Relaxed structures: P-31c Ti6O(10-10) on R-3c GaF3(01-12)

1 cell of Ti6O(10-10) on 2 of GaF3(01-12), with [1-210] along [01-1-1]; the film is strained by +2.3% and +2.1% in the plane and −1.3% along its normal. The learned potential PET-MAD placed the film on the substrate, for up to three pairs of terminations. DFT then relaxed up to 6 Å on each side of the interface, with the rest of the substrate held and the rest of the film rigid, and the same atoms of each slab alone.

The interface (72 F, 24 Ga, 6 O and 36 Ti atoms), relaxed in r2SCAN+rVV10:
138
Lattice="0 5.2051 0 -9.6583 0 0 0 0 48" pbc="T T F"
F -7.863 4.509 7.29
F -3.034 4.509 7.29
F -6.17 2.786 8.508
F -1.341 2.786 8.508
F -5.623 0.238 8.566
F -0.794 0.238 8.566
Ga -7.199 4.38 8.899
Ga -2.37 4.38 8.899
Ga -4.832 1.753 9.237
Ga -0.003 1.753 9.237
F -8.097 0.807 9.503
F -3.268 0.807 9.503
F -8.685 3.287 9.514
F -3.856 3.287 9.514
F -6.631 4.224 10.763
F -1.802 4.224 10.763
F -5.55 1.61 10.922
F -0.721 1.61 10.922
F -8.141 2.462 12.128
F -3.312 2.462 12.128
F -8.768 5.069 12.123
F -3.938 5.069 12.123
Ga -9.652 1.45 12.645
Ga -4.822 1.45 12.645
Ga -7.233 4.059 12.569
Ga -2.404 4.059 12.569
F -6.365 0.453 13.086
F -1.536 0.453 13.086
F -5.708 3.056 13.086
F -0.879 3.056 13.086
F -9.001 1.268 14.371
F -4.172 1.268 14.371
F -7.901 3.871 14.371
F -3.072 3.871 14.371
F -6.365 2.083 15.656
F -1.536 2.083 15.656
F -5.708 4.686 15.656
F -0.879 4.686 15.656
Ga -4.829 1.087 16.137
Ga 0 1.087 16.137
Ga -7.244 3.69 16.137
Ga -2.415 3.69 16.137
F -8.122 0.091 16.617
F -3.293 0.091 16.617
F -8.78 2.693 16.617
F -3.95 2.693 16.617
F -5.487 0.906 17.902
F -0.657 0.906 17.902
F -6.586 3.508 17.902
F -1.757 3.508 17.902
F -8.122 1.721 19.187
F -3.293 1.721 19.187
F -8.78 4.324 19.187
F -3.95 4.324 19.187
Ga -4.829 0.725 19.668
Ga 0 0.725 19.668
Ga -7.244 3.327 19.668
Ga -2.415 3.327 19.668
F -5.708 2.331 20.149
F -0.879 2.331 20.149
F -6.365 4.934 20.149
F -1.536 4.934 20.149
F -9.001 0.543 21.434
F -4.172 0.543 21.434
F -7.901 3.146 21.434
F -3.072 3.146 21.434
F -6.365 1.359 22.719
F -1.536 1.359 22.719
F -5.708 3.961 22.719
F -0.879 3.961 22.719
Ga -4.84 0.355 23.176
Ga -0.002 0.366 23.166
Ga -7.243 2.962 23.209
Ga -2.413 2.954 23.222
F -8.779 1.959 23.649
F -3.937 1.927 23.654
F -8.135 4.578 23.655
F -3.308 4.551 23.654
F -5.487 0.184 24.967
F -0.611 0.307 24.974
F -6.621 2.768 24.961
F -1.821 2.764 25.02
F -4.233 3.214 25.915
F -8.88 3.463 25.988
F -3.041 0.442 26.15
F -7.721 0.723 26.264
Ga -4.66 4.865 26.547
Ga -9.377 5.135 26.536
Ga -2.583 2.331 26.78
Ga -7.251 2.639 26.829
F -5.143 1.122 27.542
F -1.09 4.36 27.493
F -0.018 1.46 27.56
F -4.823 3.907 28.282
F -7.772 0.182 29.016
F -2.908 0.246 29.099
Ti -3.943 2.006 29.26
Ti -6.728 3.653 29.341
Ti -1.697 3.67 29.35
Ti -8.899 1.961 29.423
O -5.319 2.826 30.571
Ti -4.143 4.561 30.615
Ti -1.705 1.008 30.734
Ti -6.529 1.087 30.689
Ti -8.968 4.63 30.71
Ti -8.908 1.894 32.148
Ti -4.047 2.06 32.096
Ti -6.623 3.611 32.099
Ti -1.749 3.738 32.131
O -0.498 0.215 32.209
Ti -4.065 4.626 33.534
Ti -6.585 1.041 33.553
Ti -1.784 1.068 33.592
Ti -8.871 4.576 33.588
O -5.325 0.222 35.012
Ti -4.088 1.922 35.006
Ti -8.89 1.979 35.022
Ti -6.571 3.732 35.006
Ti -1.763 3.668 35.019
Ti -6.595 1.044 36.448
Ti -4.052 4.608 36.448
Ti -1.754 1.122 36.456
O -0.496 2.825 36.454
Ti -8.902 4.528 36.458
Ti -8.915 1.941 37.881
Ti -4.077 2.022 37.913
Ti -6.574 3.628 37.914
Ti -1.732 3.71 37.884
Ti -6.596 1.093 39.304
Ti -4.061 4.555 39.3
Ti -1.797 1.133 39.41
O -5.326 2.824 39.412
Ti -8.852 4.51 39.414
O -0.496 0.221 40.741
Ti -8.994 1.788 40.682
Ti -4.169 1.766 40.703
Ti -6.473 3.884 40.706
Ti -1.659 3.864 40.683

The strained slab of P-31c Ti6O(10-10) alone (6 O and 36 Ti atoms), relaxed in r2SCAN+rVV10:
42
Lattice="0 5.2051 0 -9.6583 0 0 0 0 25.6" pbc="T T F"
Ti -4.089 1.734 7.107
Ti -8.916 1.821 7.128
Ti -1.72 3.771 7.128
Ti -6.547 3.859 7.107
O -5.318 2.796 8.347
Ti -6.544 1.037 8.494
Ti -1.717 1.001 8.463
Ti -8.918 4.591 8.463
Ti -4.092 4.555 8.494
Ti -8.931 1.887 9.895
Ti -4.042 2.032 9.875
Ti -6.594 3.56 9.875
Ti -1.706 3.704 9.894
O -0.489 0.193 9.961
Ti -6.592 1.009 11.325
Ti -1.784 1.044 11.336
Ti -8.854 4.546 11.336
Ti -4.044 4.582 11.325
O -5.317 0.192 12.786
Ti -8.882 1.949 12.796
Ti -4.079 1.892 12.78
Ti -1.754 3.638 12.792
Ti -6.562 3.702 12.78
Ti -6.587 1.014 14.222
Ti -1.745 1.092 14.23
O -0.487 2.795 14.228
Ti -8.894 4.498 14.232
Ti -4.044 4.578 14.221
Ti -8.907 1.911 15.655
Ti -4.068 1.992 15.687
Ti -6.566 3.598 15.688
Ti -1.724 3.68 15.658
Ti -6.587 1.063 17.078
Ti -4.053 4.526 17.074
Ti -1.789 1.103 17.184
O -5.317 2.794 17.186
Ti -8.844 4.48 17.188
O -0.488 0.191 18.514
Ti -4.161 1.736 18.477
Ti -8.985 1.759 18.456
Ti -1.651 3.834 18.457
Ti -6.464 3.854 18.479

The interface (72 F, 24 Ga, 6 O and 36 Ti atoms), relaxed in r2SCAN+rVV10:
138
Lattice="0 5.2051 0 -9.6583 0 0 0 0 48" pbc="T T F"
F -7.863 4.509 7.22
F -3.034 4.509 7.22
F -6.17 2.786 8.438
F -1.341 2.786 8.438
F -5.623 0.238 8.496
F -0.794 0.238 8.496
Ga -7.199 4.38 8.829
Ga -2.37 4.38 8.829
Ga -4.832 1.753 9.167
Ga -0.003 1.753 9.167
F -8.097 0.807 9.433
F -3.268 0.807 9.433
F -8.685 3.287 9.444
F -3.856 3.287 9.444
F -6.631 4.224 10.693
F -1.802 4.224 10.693
F -5.55 1.61 10.852
F -0.721 1.61 10.852
F -8.141 2.462 12.058
F -3.312 2.462 12.058
F -8.768 5.069 12.053
F -3.938 5.069 12.053
Ga -7.233 4.059 12.498
Ga -2.404 4.059 12.498
Ga -9.652 1.45 12.575
Ga -4.822 1.45 12.575
F -6.365 0.453 13.016
F -1.536 0.453 13.016
F -5.708 3.056 13.016
F -0.879 3.056 13.016
F -9.001 1.268 14.301
F -4.172 1.268 14.301
F -7.901 3.871 14.301
F -3.072 3.871 14.301
F -6.365 2.083 15.586
F -1.536 2.083 15.586
F -5.708 4.686 15.586
F -0.879 4.686 15.586
Ga -4.829 1.087 16.067
Ga 0 1.087 16.067
Ga -7.244 3.69 16.067
Ga -2.415 3.69 16.067
F -8.122 0.091 16.547
F -3.293 0.091 16.547
F -8.78 2.693 16.547
F -3.95 2.693 16.547
F -5.487 0.906 17.832
F -0.657 0.906 17.832
F -6.586 3.508 17.832
F -1.757 3.508 17.832
F -8.122 1.721 19.117
F -3.293 1.721 19.117
F -8.78 4.324 19.117
F -3.95 4.324 19.117
Ga -4.829 0.725 19.598
Ga 0 0.725 19.598
Ga -7.244 3.327 19.598
Ga -2.415 3.327 19.598
F -5.708 2.331 20.079
F -0.879 2.331 20.079
F -6.365 4.934 20.079
F -1.536 4.934 20.079
F -9.001 0.543 21.364
F -4.172 0.543 21.364
F -7.901 3.146 21.364
F -3.072 3.146 21.364
F -6.365 1.359 22.649
F -1.536 1.359 22.649
F -5.708 3.961 22.649
F -0.879 3.961 22.649
Ga -4.834 0.369 23.088
Ga -0.005 0.361 23.112
Ga -2.408 2.958 23.143
Ga -7.24 2.959 23.153
F -8.776 1.953 23.593
F -3.956 1.961 23.578
F -8.157 4.544 23.601
F -3.348 4.537 23.595
F -5.492 0.225 24.875
F -0.646 0.229 24.922
F -6.614 2.816 24.931
F -1.733 2.843 24.868
F -3.041 0.675 25.717
F -7.955 0.687 25.889
F -3.967 3.279 26.23
F -8.878 3.385 26.268
Ga -4.5 4.993 26.353
Ga -9.491 5.071 26.542
Ga -2.203 2.231 26.734
Ga -7.183 2.3 26.771
F -6.029 4.566 27.314
F -1.403 4.624 27.465
F -4.292 0.979 27.797
F -9.301 1.111 27.899
F -9.243 3.586 28.884
F -4.059 3.594 28.946
Ti -6.151 3.87 29.278
Ti -1.532 3.531 29.358
O -7.396 0.112 29.533
Ti -8.251 1.874 29.53
Ti -3.921 1.624 29.61
Ti -1.46 0.965 30.84
O -2.663 2.702 30.838
Ti -8.73 4.455 30.756
Ti -6.131 0.786 31.023
Ti -3.877 4.435 30.951
Ti -6.242 3.376 32.192
Ti -1.352 3.539 32.236
Ti -8.761 1.795 32.281
Ti -3.857 1.927 32.392
Ti -1.361 0.84 33.713
O -7.478 2.642 33.71
Ti -8.7 4.348 33.684
Ti -3.957 4.508 33.715
Ti -6.244 0.944 33.756
O -2.641 0.046 35.164
Ti -3.881 1.746 35.167
Ti -8.739 1.806 35.153
Ti -6.202 3.493 35.155
Ti -1.394 3.555 35.166
Ti -6.195 0.872 36.607
Ti -1.383 0.883 36.607
Ti -8.742 4.426 36.607
Ti -3.903 4.416 36.603
O -7.471 0.045 38.029
Ti -8.68 1.752 38.05
Ti -3.9 1.857 38.082
Ti -1.376 3.449 38.082
Ti -6.254 3.547 38.052
Ti -3.885 4.388 39.448
Ti -6.234 0.88 39.493
Ti -1.389 0.919 39.455
Ti -8.707 4.418 39.493
O -2.639 2.654 39.601
Ti -8.763 1.694 40.845
Ti -6.172 3.602 40.843
Ti -3.873 1.594 40.853
Ti -1.413 3.715 40.858

The strained slab of P-31c Ti6O(10-10) alone (6 O and 36 Ti atoms), relaxed in r2SCAN+rVV10:
42
Lattice="0 5.2051 0 -9.6583 0 0 0 0 25.6" pbc="T T F"
O -7.474 0.042 7.107
Ti -8.644 1.617 7.146
Ti -3.827 1.575 7.147
Ti -6.304 3.672 7.147
Ti -1.465 3.716 7.146
Ti -6.185 0.942 8.425
O -2.645 2.645 8.414
Ti -8.764 4.347 8.423
Ti -1.411 0.888 8.525
Ti -3.879 4.402 8.525
Ti -8.707 1.763 9.94
Ti -3.908 1.851 9.925
Ti -1.383 3.439 9.925
Ti -6.241 3.528 9.941
Ti -1.363 0.831 11.368
Ti -6.215 0.95 11.359
O -7.474 2.645 11.372
Ti -8.733 4.342 11.356
Ti -3.928 4.46 11.368
O -2.646 0.042 12.818
Ti -3.886 1.742 12.821
Ti -8.744 1.802 12.807
Ti -6.207 3.489 12.809
Ti -1.399 3.551 12.82
Ti -6.2 0.868 14.261
Ti -1.388 0.879 14.261
Ti -8.747 4.422 14.261
Ti -3.908 4.412 14.257
O -7.476 0.041 15.682
Ti -8.685 1.748 15.704
Ti -3.905 1.853 15.736
Ti -1.381 3.445 15.736
Ti -6.259 3.543 15.706
Ti -6.238 0.876 17.146
Ti -1.394 0.915 17.108
Ti -8.712 4.414 17.147
Ti -3.89 4.384 17.102
O -2.643 2.65 17.255
Ti -3.878 1.59 18.507
Ti -8.768 1.69 18.499
Ti -6.177 3.598 18.497
Ti -1.418 3.711 18.512

The interface (72 F, 24 Ga, 6 O and 36 Ti atoms), relaxed in r2SCAN+rVV10:
138
Lattice="0 5.2051 0 -9.6583 0 0 0 0 48" pbc="T T F"
F -7.863 4.509 6.705
F -3.034 4.509 6.705
F -6.17 2.786 7.923
F -1.341 2.786 7.923
F -5.623 0.238 7.98
F -0.794 0.238 7.98
Ga -7.199 4.38 8.314
Ga -2.37 4.38 8.314
Ga -4.832 1.753 8.652
Ga -0.003 1.753 8.652
F -8.097 0.807 8.918
F -3.268 0.807 8.918
F -8.685 3.287 8.929
F -3.856 3.287 8.929
F -6.631 4.224 10.178
F -1.802 4.224 10.178
F -5.55 1.61 10.337
F -0.721 1.61 10.337
F -8.141 2.462 11.543
F -3.312 2.462 11.543
F -8.768 5.069 11.538
F -3.938 5.069 11.538
Ga -7.233 4.059 11.983
Ga -2.404 4.059 11.983
Ga -9.652 1.45 12.06
Ga -4.822 1.45 12.06
F -6.365 0.453 12.501
F -1.536 0.453 12.501
F -5.708 3.056 12.501
F -0.879 3.056 12.501
F -9.001 1.268 13.786
F -4.172 1.268 13.786
F -7.901 3.871 13.786
F -3.072 3.871 13.786
F -6.365 2.083 15.071
F -1.536 2.083 15.071
F -5.708 4.686 15.071
F -0.879 4.686 15.071
Ga -4.829 1.087 15.552
Ga 0 1.087 15.552
Ga -7.244 3.69 15.552
Ga -2.415 3.69 15.552
F -8.122 0.091 16.032
F -3.293 0.091 16.032
F -8.78 2.693 16.032
F -3.95 2.693 16.032
F -5.487 0.906 17.317
F -0.657 0.906 17.317
F -6.586 3.508 17.317
F -1.757 3.508 17.317
F -8.122 1.721 18.602
F -3.293 1.721 18.602
F -8.78 4.324 18.602
F -3.95 4.324 18.602
Ga -4.829 0.725 19.083
Ga 0 0.725 19.083
Ga -7.244 3.327 19.083
Ga -2.415 3.327 19.083
F -5.708 2.331 19.564
F -0.879 2.331 19.564
F -6.365 4.934 19.564
F -1.536 4.934 19.564
F -9.001 0.543 20.849
F -4.172 0.543 20.849
F -7.901 3.146 20.849
F -3.072 3.146 20.849
F -6.365 1.359 22.134
F -1.536 1.359 22.134
F -5.708 3.961 22.134
F -0.879 3.961 22.134
Ga -4.835 0.356 22.643
Ga -0.018 0.365 22.554
Ga -7.233 2.955 22.623
Ga -2.431 2.961 22.616
F -8.758 1.929 23.077
F -3.96 1.956 23.087
F -3.289 4.576 23.064
F -8.18 4.531 23.164
F -0.655 0.264 24.344
F -6.55 2.74 24.348
F -1.766 2.825 24.335
F -5.367 0.116 24.465
F -4.046 3.373 25.65
F -7.8 0.768 25.726
F -3.029 0.765 25.699
F -9.083 3.224 25.665
Ga -9.259 4.975 25.733
Ga -4.516 5.059 26.204
Ga -2.237 2.618 26.262
Ga -6.789 2.669 26.288
F -5.471 1.265 26.815
F -0.738 0.255 27.036
F -4.594 4.303 27.963
F -8.61 1.578 28.154
F -2.9 1.088 28.291
Ti -0.922 1.619 28.646
F -6.976 4.948 28.599
Ti -8.13 3.365 28.77
Ti -5.396 4.303 29.907
Ti -8.08 0.779 30.018
O -1.909 2.624 30.04
Ti -0.724 4.248 30.082
Ti -3.22 0.862 30.189
O -6.733 5.158 31.345
Ti -5.539 1.717 31.419
Ti -0.653 1.713 31.436
Ti -3.192 3.325 31.449
Ti -7.97 3.43 31.476
Ti -5.458 4.347 32.81
Ti -8.009 0.794 32.864
Ti -3.203 0.847 32.925
Ti -0.643 4.348 32.906
Ti -5.483 1.735 34.34
Ti -0.681 1.678 34.324
Ti -8.014 3.424 34.337
Ti -3.164 3.488 34.324
O -1.918 5.184 34.33
Ti -3.186 0.824 35.775
Ti -7.994 0.885 35.786
O -6.747 2.582 35.784
Ti -5.507 4.282 35.787
Ti -0.649 4.342 35.774
Ti -0.637 1.737 37.249
Ti -5.495 1.768 37.219
Ti -3.157 3.376 37.228
Ti -7.994 3.46 37.228
Ti -3.154 0.851 38.637
O -1.89 2.551 38.679
Ti -0.679 4.28 38.664
Ti -5.455 4.41 38.651
Ti -8.031 0.834 38.767
Ti -5.6 1.746 40.03
Ti -7.925 3.564 39.995
Ti -0.811 1.523 40.074
Ti -3.176 3.356 40.078
O -6.723 0.019 40.164
Ti -3.41 0.836 41.366
Ti -5.455 4.289 41.377

The strained slab of P-31c Ti6O(10-10) alone (6 O and 36 Ti atoms), relaxed in r2SCAN+rVV10:
42
Lattice="0 5.2051 0 -9.6583 0 0 0 0 25.92" pbc="T T F"
Ti -0.604 1.589 6.655
Ti -8.276 3.391 6.665
Ti -8.044 0.664 7.943
O -1.904 2.537 7.851
Ti -0.828 4.288 7.923
Ti -3.19 0.954 8.008
Ti -5.564 4.1 7.992
Ti -3.2 3.367 9.303
O -6.726 5.144 9.345
Ti -5.536 1.682 9.379
Ti -0.636 1.733 9.369
Ti -7.997 3.429 9.367
Ti -8.009 0.744 10.807
Ti -3.174 0.801 10.782
Ti -5.472 4.304 10.775
Ti -0.657 4.323 10.796
Ti -0.678 1.638 12.232
Ti -5.481 1.695 12.247
Ti -8.012 3.384 12.244
Ti -3.162 3.448 12.232
O -1.916 5.144 12.238
Ti -7.992 0.845 13.694
Ti -3.183 0.784 13.683
O -6.745 2.542 13.691
Ti -5.505 4.242 13.695
Ti -0.647 4.301 13.681
Ti -5.493 1.728 15.127
Ti -3.154 3.335 15.135
Ti -7.991 3.42 15.136
Ti -0.635 1.697 15.157
Ti -3.152 0.811 16.545
O -1.887 2.511 16.586
Ti -0.677 4.24 16.572
Ti -5.452 4.37 16.558
Ti -8.028 0.794 16.675
Ti -5.598 1.706 17.938
Ti -7.922 3.524 17.903
Ti -0.809 1.483 17.982
Ti -3.174 3.316 17.986
O -6.721 5.184 18.071
Ti -3.408 0.795 19.273
Ti -5.453 4.249 19.284
